Relaxed surfaces of LaSbMoO6 (P-421m)

Miller indices refer to the conventional cell with roughly a = 5.5 Å, c = 9.0 Å. A slab's termination, or an adsorbate's site, needn't be the most stable one. Unless it was free, the lattice is the bulk crystal's, which may come from another functional.

A (001) slab (4 La, 4 Mo, 24 O and 4 Sb atoms), relaxed in r2SCAN with the first 16 atoms held:
36
Lattice="5.5703 0 0 0 5.5703 0 0 0 32.5511" pbc="T T F"
O 4.556 1.771 12.871
O 1.015 3.8 12.871
O 1.657 1.128 13.552
O 3.913 4.442 13.552
Sb 0 2.785 14.225
Mo 2.785 0 14.523
O 3.746 0.961 15.569
O 1.825 4.61 15.569
O 0.961 1.825 16.982
O 4.61 3.746 16.982
Mo 0 2.785 18.028
Sb 2.785 0 18.326
O 4.442 1.657 18.999
O 1.128 3.913 18.999
O 1.771 1.015 19.68
O 3.8 4.556 19.68
O 0.964 1.821 7.846
O 4.606 3.749 7.846
Mo 0 2.785 8.869
Sb 2.785 0 9.176
O 4.426 1.641 9.83
O 1.145 3.93 9.83
O 1.773 1.012 10.523
O 3.797 4.559 10.523
La 0 0 11.694
La 2.785 2.785 11.694
La 0 0 20.857
La 2.785 2.785 20.857
O 4.559 1.773 22.028
O 1.012 3.797 22.028
O 1.641 1.145 22.721
O 3.93 4.426 22.721
Sb 0 2.785 23.375
Mo 2.785 0 23.682
O 3.749 0.964 24.705
O 1.821 4.606 24.705

A (100) slab (4 La, 4 Mo, 24 O and 4 Sb atoms), relaxed in r2SCAN with the first 12 atoms held:
36
Lattice="5.5703 0 0 0 9.1622 0 0 0 26.252" pbc="T T F"
La 0 0 11.733
Sb 2.785 2.531 11.733
Mo 2.785 6.334 11.733
O 3.8 1.176 12.748
O 1.825 5.288 12.694
O 3.913 7.304 12.862
O 1.128 1.858 13.39
O 1.015 7.986 13.504
O 4.61 3.874 13.558
La 2.785 0 14.519
Mo 0 2.828 14.519
Sb 0 6.632 14.519
O 4.659 3.899 8.003
O 1.417 7.958 7.971
O 1.007 1.849 8.1
La 2.771 0.331 8.763
Sb 0.317 6.785 9.016
Mo 0.021 2.966 9.085
O 4.64 8.176 9.706
O 1.044 4.043 9.991
O 4.373 1.996 10.169
O 1.604 7.308 10.636
O 1.811 1.123 10.736
O 3.769 5.328 10.769
O 0.983 3.834 15.483
O 4.596 8.039 15.516
O 4.389 1.854 15.616
O 1.588 7.166 16.083
O 3.829 5.119 16.261
O 1.855 0.986 16.546
Sb 3.102 2.377 17.236
Mo 2.806 6.196 17.167
La 5.556 8.831 17.489
O 1.873 5.263 18.249
O 3.792 7.313 18.152
O 4.202 1.205 18.281

A (211) slab (10 La, 10 Mo, 60 O and 10 Sb atoms), relaxed in r2SCAN with the first 36 atoms held:
90
Lattice="10.7226 0 0 -4.935 11.0294 0 0 0 28.5347" pbc="T T F"
O 10.003 0.681 11.944
La 1.447 9.087 12.172
O 5.38 0.56 12.628
O -1.532 6.3 12.627
Sb -2.162 8.168 12.71
Sb 0.715 2.438 12.836
O 2.572 0.008 13.145
O 7.102 4.143 13.145
O 3.81 5.519 13.147
O 5.705 9.181 13.23
La 7.829 1.518 13.374
O 1.002 4.798 13.375
O -0.478 8.821 13.503
O 2.979 10.202 13.571
Mo 3.965 0.733 13.834
O -0.969 2.809 13.794
O 3.57 2.395 13.974
Mo 2.417 5.765 14.116
O 2.174 7.602 14.348
La -1.447 4.979 14.576
O 6.297 2.192 15.031
O -2.448 7.481 15.032
Sb 5.667 4.06 15.114
Sb 3.609 9.359 15.24
O 4.208 0.035 15.549
O 5.466 6.929 15.549
O 0.916 1.411 15.551
O 2.812 5.073 15.634
O 8.83 0.69 15.778
La 0 8.44 15.778
O 7.351 4.713 15.907
O 0.085 6.094 15.975
Mo 6.859 7.654 16.238
O 1.925 9.731 16.198
O 6.464 9.317 16.378
Mo -0.477 1.657 16.52
O 0.353 8.99 7.958
O 3.469 2.704 8.427
O -2.24 8.163 8.418
La 2.678 9.711 8.501
O 7.239 1.144 8.565
Sb -3.96 10.585 8.667
O 2.969 7.491 8.768
O 4.792 10.851 8.853
O 0.983 1.57 9.051
Mo -0.969 9.059 9.13
O -1.729 10.674 9.27
La 9.166 2.033 9.646
Mo 2.273 2.873 9.614
O 1.986 4.743 9.618
Sb 5.843 1.271 10.007
Sb 3.387 6.288 10.183
O 1.156 10.294 10.183
O 8.511 4.477 10.387
O 5.686 4.047 10.579
O -4.051 9.789 10.571
O -0.721 8.174 10.772
La -0.033 5.595 10.993
O 3.835 9.164 11.03
O 7.442 1.768 11.12
O 3.014 2.385 11.065
O 0.232 3.207 11.07
Mo 6.996 4.798 11.396
O 6.617 6.479 11.404
O 1.896 6.879 11.354
Mo 5.273 9.918 11.74
O -0.463 3.572 16.687
Sb -2.202 10.961 17.132
La 6.683 0.864 17.169
O 5.387 3.432 17.494
O -1.558 9.178 17.52
Sb 0.668 5.132 17.577
O 2.451 3.014 17.793
O 8.222 2.197 17.907
O 7.036 6.96 17.923
O 0.029 0.906 17.953
O 0.902 7.747 18.151
O 4.222 0.887 18.275
La 7.813 4.313 18.284
Mo 4.001 2.742 18.474
O -0.966 5.591 18.552
O 1.94 10.374 19.056
Mo 1.655 8.692 19.513
La -1.54 7.656 19.557
Sb 6.035 7.031 19.962
O 4.088 3.292 20.078
O 3.094 7.946 20.069
O 7.436 5.728 20.215
O -3.52 8.481 20.316
O 0.326 8.568 20.703

A (212) slab (10 La, 10 Mo, 60 O and 10 Sb atoms), relaxed in r2SCAN with the first 36 atoms held:
90
Lattice="10.7226 0 0 -2.8938 12.1149 0 0 0 26.9327" pbc="T T F"
O 1.125 6.716 11.373
Mo 2.518 5.724 11.496
O 4.85 3.838 11.589
La 4.935 8.862 11.753
Sb 7.097 11.94 11.867
O 8.556 1.768 12.197
O 6.467 7.134 12.213
O 5.413 11.071 12.416
O -0.531 4.157 12.471
O -1.529 8.157 12.547
Sb 1.326 9.281 12.732
La 6.382 0.244 12.847
O 3.934 1.458 12.818
O -0.77 11.297 12.807
O 3.01 8.284 12.981
Mo 8.799 3.382 13.104
O 7.383 4.6 13.083
O 2.761 5.263 13.289
O 1.125 1.594 13.562
Mo 2.518 0.602 13.684
O 1.956 10.831 13.778
La 4.935 3.74 13.941
Sb 7.097 6.818 14.056
O 6.467 2.011 14.402
O 5.662 8.76 14.385
O 5.413 5.949 14.605
O 9.194 3.035 14.736
O 7.298 11.149 14.66
Sb 1.326 4.159 14.921
O -0.77 6.175 14.996
La 3.488 7.236 15.035
O 1.04 8.451 15.006
O 3.01 3.161 15.169
Mo 5.905 10.375 15.292
O 4.49 11.593 15.272
O 2.761 0.141 15.478
O 10.466 0.303 7.6
O 1.975 2.11 7.772
O 2.303 9.475 8.299
O 5.741 6.45 8.456
Sb 4.075 7.317 8.524
La 6.399 10.603 8.613
O 4.245 11.638 8.581
Mo 0.724 1.4 8.671
O 1.417 11.94 8.981
O 5.906 3.287 9.146
O 4.857 8.941 9.322
Mo 2.685 10.843 9.258
O -0.369 2.813 9.353
La 7.745 1.919 9.455
O 1.426 0.515 9.963
O 9.312 0.19 10.079
O 8.41 6.942 10.057
O -0.631 9.193 10.159
Sb 4.484 2.407 10.256
Sb -0.521 4.601 10.282
La 6.419 5.387 10.402
O 8.36 4.04 10.451
O 1.973 4.317 10.638
O 3.877 6.607 10.56
O 6.012 1.203 10.791
O 7.314 9.768 10.759
Mo -1.984 8.478 10.912
O 2.75 10.319 11.07
O -1.643 8.9 15.84
O 1.958 5.735 15.941
Mo -0.328 7.593 15.862
La 2.081 10.718 16.165
Sb 7.01 1.793 16.291
O 5.704 3.401 16.603
O 3.567 9.02 16.73
Sb -1.482 10.795 16.675
O 5.425 0.774 16.89
O 0.899 3.405 16.913
O 7.126 5.674 16.901
O 6.358 10.037 16.911
La 3.521 2.189 17.253
O 4.62 6.637 17.392
O 0.182 10.322 17.409
O 0.038 7.139 17.493
Mo 5.705 5.059 17.649
O 3.713 4.237 18.084
La 1.928 5.659 18.384
Sb 4.34 8.35 18.44
O 9.494 1.943 18.467
Mo 0.36 2.57 18.456
O 1.614 1.303 18.586
O 2.744 7.603 19.154
O 6.174 4.864 19.256
O 0.63 3.875 19.614

A (101) slab (6 La, 6 Mo, 36 O and 6 Sb atoms), relaxed in r2SCAN with the first 24 atoms held:
54
Lattice="5.5703 0 0 0 10.7226 0 0 0 30.4952" pbc="T T F"
O 0.961 9.194 12.132
O 1.015 3.01 12.58
Sb 0 1.326 12.743
Sb 2.785 7.097 12.992
O 3.8 5.413 13.156
O 3.746 9.952 13.604
La 2.785 3.488 14.058
O 1.128 5.662 14.059
O 4.556 1.956 14.313
O 1.657 1.04 14.508
Mo 2.785 10.347 14.968
O 4.61 7.298 15.25
O 1.825 8.954 15.246
Mo 0 5.905 15.527
O 4.442 4.49 15.987
O 1.771 3.573 16.182
La 0 2.041 16.438
O 3.913 10.59 16.436
O 0.961 6.3 16.891
O 1.015 0.116 17.339
Sb 0 9.155 17.503
Sb 2.785 4.204 17.752
O 3.8 2.519 17.916
O 3.746 7.059 18.364
O 1.513 5.65 7.889
Sb 0.27 4.221 8.162
O 3.576 2.178 8.875
La 2.754 6.821 9.28
O 4.618 5.189 9.36
O 0.873 8.311 9.36
O 1.345 3.663 9.839
Mo 2.674 2.389 10.301
O 4.553 10.174 10.411
O 1.89 0.913 10.635
Mo 5.507 8.808 10.806
O 4.33 7.414 11.295
O 1.827 6.374 11.377
La 5.511 4.97 11.631
O 3.876 2.812 11.655
O 1.091 2.717 18.84
La 2.726 0.559 18.864
O 4.612 9.878 19.118
O 1.545 8.838 19.2
Mo 2.722 7.444 19.689
O 4.675 4.617 19.86
O 1.768 6.078 20.084
Mo 5.459 3.141 20.194
O 4.13 1.867 20.656
O 1.833 0.341 21.136
O 3.658 7.941 21.135
La 5.539 9.431 21.215
O 0.791 3.352 21.62
Sb 3.056 1.308 22.334
O 4.298 10.603 22.607

A (311) slab (12 La, 12 Mo, 72 O and 12 Sb atoms), relaxed in r2SCAN with the first 41 atoms held:
108
Lattice="10.7226 0 0 -2.0413 15.3272 0 0 0 26.8886" pbc="T T F"
O 1.002 0.829 11.391
O 7.713 14.126 11.494
O 1.529 13.689 11.607
O 0.445 7.653 11.719
O 5.705 5.18 11.936
O -0.478 4.782 12.149
O 8.36 7.027 12.143
Sb 6.503 9.476 12.219
Mo 2.417 1.668 12.275
O 2.979 6.136 12.433
La 9.276 0.82 12.606
La 2.894 8.483 12.606
O 4.255 13.323 12.619
O 2.174 3.446 12.793
O 2.167 11.111 12.792
Mo -0.97 7.635 12.937
O -1.125 12.47 13.009
Sb 3.625 15.154 12.993
O 6.789 11.722 13.121
O 4.819 9.692 13.224
O 9.358 9.255 13.336
O 8.274 3.219 13.449
O 2.812 0.746 13.666
O 7.351 0.348 13.879
O 5.466 2.593 13.873
Sb 3.609 5.041 13.949
Mo 8.204 12.561 14.005
O 0.085 1.701 14.163
La 0 4.049 14.336
O 1.362 8.888 14.349
La 4.341 11.712 14.336
O -0.727 6.677 14.522
O 7.961 14.338 14.523
Mo 6.859 3.201 14.667
O 6.703 8.036 14.739
Sb 0.731 10.72 14.723
O 3.895 7.288 14.851
O 1.925 5.258 14.953
O 6.464 4.821 15.066
O 3.339 14.112 15.179
O 8.599 11.639 15.396
O 9.092 10.461 7.663
O 6.257 10.165 8.048
O 8.174 1.375 8.407
O 5.593 0.459 8.752
Mo 7.856 10.552 8.824
O 8.703 15.051 8.953
La -0.205 1.948 9.06
O 1.512 6.962 9.22
Sb 3.87 2.777 9.332
La 4.299 9.763 9.289
O 6.371 5.978 9.419
O 10.119 4.329 9.492
O 7.83 12.292 9.521
Mo 6.862 1.258 9.577
O 1.921 2.953 9.637
Sb 0.613 8.547 9.758
O 6.086 2.831 9.938
O 3.845 4.768 9.87
O 8.261 9.403 10.067
O 3.46 11.954 10.105
Sb -1.491 13.765 10.263
O 2.309 9.322 10.396
O 0.582 11.482 10.351
La 1.374 5.126 10.606
Mo 5.12 5.986 10.562
O 8.981 2.302 10.84
O 4.801 7.832 10.815
O 5.782 10.588 10.772
Sb 8.738 4.311 10.916
La 5.764 12.988 10.88
O 7.127 0.133 11.064
O 3.843 1.739 11.157
Mo 1.951 12.063 11.208
O 0.446 13.463 15.517
O 2.438 11.202 15.602
Sb 0.642 0.584 15.685
Mo 5.289 8.165 15.799
O 5.486 10.03 16.035
O 5.869 12.645 16.017
Sb 8.547 6.471 16.061
La 5.635 14.936 16.127
La 1.862 7.274 16.249
O 7.188 2.328 16.293
O 9.272 4.679 16.28
Mo 1.852 14.032 16.359
O 0.937 2.782 16.505
O 3.873 3.689 16.529
O 9.698 0.831 16.739
O 0.254 10.038 16.812
O 3.51 0.309 16.864
O 3.403 8.652 16.996
O 5.861 7.277 17.131
O -0.715 7.372 17.292
Mo 2.357 3.697 17.383
Sb 6.39 11.282 17.355
La 9.356 2.843 17.786
O 1.806 5.353 17.767
O 2.116 13.005 17.786
La 2.749 10.652 17.947
O 6.52 0.213 17.955
Mo -0.459 9.033 18.118
Sb 5.959 2.014 18.171
O 4.79 11.371 18.388
O 8.861 9.679 18.829
O 2.558 2.883 18.869
O 7.587 2.673 19.013
O 0.889 9.01 19.218

A (201) slab (8 La, 8 Mo, 48 O and 8 Sb atoms), relaxed in r2SCAN with the first 32 atoms held:
72
Lattice="5.5703 0 0 0 19.1523 0 0 0 28.9247" pbc="T T F"
O 3.913 5.04 12.337
O 3.746 12.484 12.416
O 4.556 15.302 12.426
Sb 2.785 9.567 12.534
Mo 0 0.276 12.62
O 1.657 14.463 12.842
O 1.015 5.505 13.15
O 3.8 7.976 13.11
O 4.442 18.172 13.417
Mo 2.785 13.206 13.64
Sb 0 3.915 13.726
O 0.961 0.997 13.844
O 1.771 17.333 13.834
O 1.128 8.442 13.923
O 1.825 11.926 14.255
La 2.785 6.336 14.462
La 0 15.912 14.462
O 4.61 10.322 14.67
O 3.913 13.806 15.001
O 3.746 2.098 15.081
O 4.556 4.915 15.091
Sb 2.785 18.333 15.198
Mo 0 9.042 15.285
O 1.657 4.076 15.507
O 1.015 14.272 15.814
O 3.8 16.742 15.775
O 4.442 7.785 16.082
Mo 2.785 2.82 16.304
Sb 0 12.681 16.391
O 1.771 6.946 16.499
O 0.961 9.763 16.508
O 1.128 17.208 16.588
O 1.534 6.957 7.97
Sb 0.318 5.61 8.585
O 0.977 9.94 8.789
La 2.812 8.396 9.025
O 4.636 11.924 9.345
O 4.651 6.836 9.506
O 3.622 3.812 9.758
Mo 0.027 10.724 10.087
O 1.393 5.487 10.34
O 1.223 15.827 10.558
O 4.397 9.486 10.862
Mo 2.712 4.335 11.095
O 1.834 8.495 11.141
O 1.07 11.487 11.249
Sb 0.246 14.327 11.237
O 1.043 18.639 11.385
O 1.914 2.983 11.741
La 2.707 16.992 11.732
La 5.533 7.158 11.767
O 4.609 1.488 11.881
O 1.824 1.607 17.043
O 4.699 0.113 17.183
La 5.492 5.256 17.193
La 2.748 15.09 17.158
O 3.828 3.609 17.54
Sb 3.031 7.921 17.688
O 3.855 10.761 17.676
O 4.619 13.753 17.784
Mo 5.497 17.912 17.829
O 1.612 12.762 18.063
O 4.008 6.421 18.367
O 4.179 16.761 18.584
Mo 2.812 11.524 18.838
O 0.837 18.436 19.166
O 1.866 15.412 19.419
O 1.851 10.324 19.58
La 0.027 13.852 19.9
O 3.762 12.308 20.136
Sb 3.103 16.638 20.34
O 4.32 15.291 20.955

A (203) slab (10 La, 10 Mo, 60 O and 10 Sb atoms), relaxed in r2SCAN with the first 40 atoms held:
90
Lattice="5.5703 0 0 0 24.8 0 0 0 29.3399" pbc="T T F"
O 1.015 0.954 12.099
O 3.746 21.847 12.378
O 0.961 7.109 12.846
O 3.8 3.202 13.125
O 3.913 11.406 13.223
Sb 2.785 4.886 13.288
Mo 0 17.506 13.489
O 4.61 18.926 13.484
La 2.785 1.14 13.641
La 0 13.54 13.641
O 1.657 23.45 13.613
O 4.556 24.387 13.598
O 1.771 15.092 13.684
O 4.442 16.029 13.669
O 1.825 20.553 13.798
Mo 2.785 21.973 13.793
Sb 0 9.793 13.994
O 1.128 3.273 14.059
O 1.015 11.477 14.157
O 3.746 7.571 14.436
O 0.961 17.632 14.904
O 3.8 13.725 15.183
Sb 2.785 15.409 15.346
O 3.913 21.93 15.281
Mo 0 3.229 15.547
O 4.61 4.65 15.542
O 1.771 0.816 15.742
O 4.442 1.752 15.727
O 1.657 9.173 15.671
O 4.556 10.11 15.656
La 2.785 11.663 15.699
La 0 24.063 15.699
O 1.825 6.276 15.856
Mo 2.785 7.696 15.851
O 1.128 13.796 16.117
Sb 0 20.316 16.052
O 1.015 22 16.215
O 3.746 18.094 16.494
O 0.961 3.355 16.962
O 3.8 24.248 17.241
Sb 0.22 2.971 7.991
O 1.537 4.359 8.072
O 3.537 0.774 8.382
O 4.593 3.738 9.345
O 1.19 1.974 9.508
La 2.751 5.361 9.599
Mo 2.617 0.759 9.815
O 0.845 6.785 9.958
O 2.013 23.965 10.028
Sb 0.303 13.487 10.078
O 1.506 14.971 10.083
O 3.623 11.334 10.351
O 3.785 1.108 11.175
O 4.543 8.418 11.37
O 4.634 14.159 11.442
La 5.484 3.071 11.519
Mo 5.494 6.996 11.482
O 1.832 4.473 11.554
O 1.434 12.664 11.62
O 4.323 5.528 11.686
La 2.779 15.833 11.66
O 1.885 9.805 11.824
Mo 2.723 11.287 11.791
O 0.989 17.362 11.99
Sb 0.155 23.981 12.06
Sb 2.94 1.222 17.28
O 3.775 7.841 17.35
Mo 5.508 13.915 17.548
O 4.67 15.397 17.516
La 5.564 9.369 17.68
O 4.219 12.538 17.72
O 1.538 19.674 17.654
O 4.617 20.729 17.786
La 2.699 22.131 17.821
O 1.849 11.043 17.898
Mo 2.709 18.206 17.858
O 1.758 16.785 17.97
O 1 24.094 18.165
O 0.838 13.868 18.989
O 4.798 1.237 19.312
O 4.291 10.231 19.257
Sb 3.088 11.716 19.262
O 3.63 18.418 19.382
Mo 5.402 24.443 19.525
La 5.536 19.842 19.741
O 3.975 23.228 19.832
O 1.808 21.464 19.994
O 0.752 24.428 20.958
O 4.322 20.844 21.268
Sb 3.005 22.231 21.349
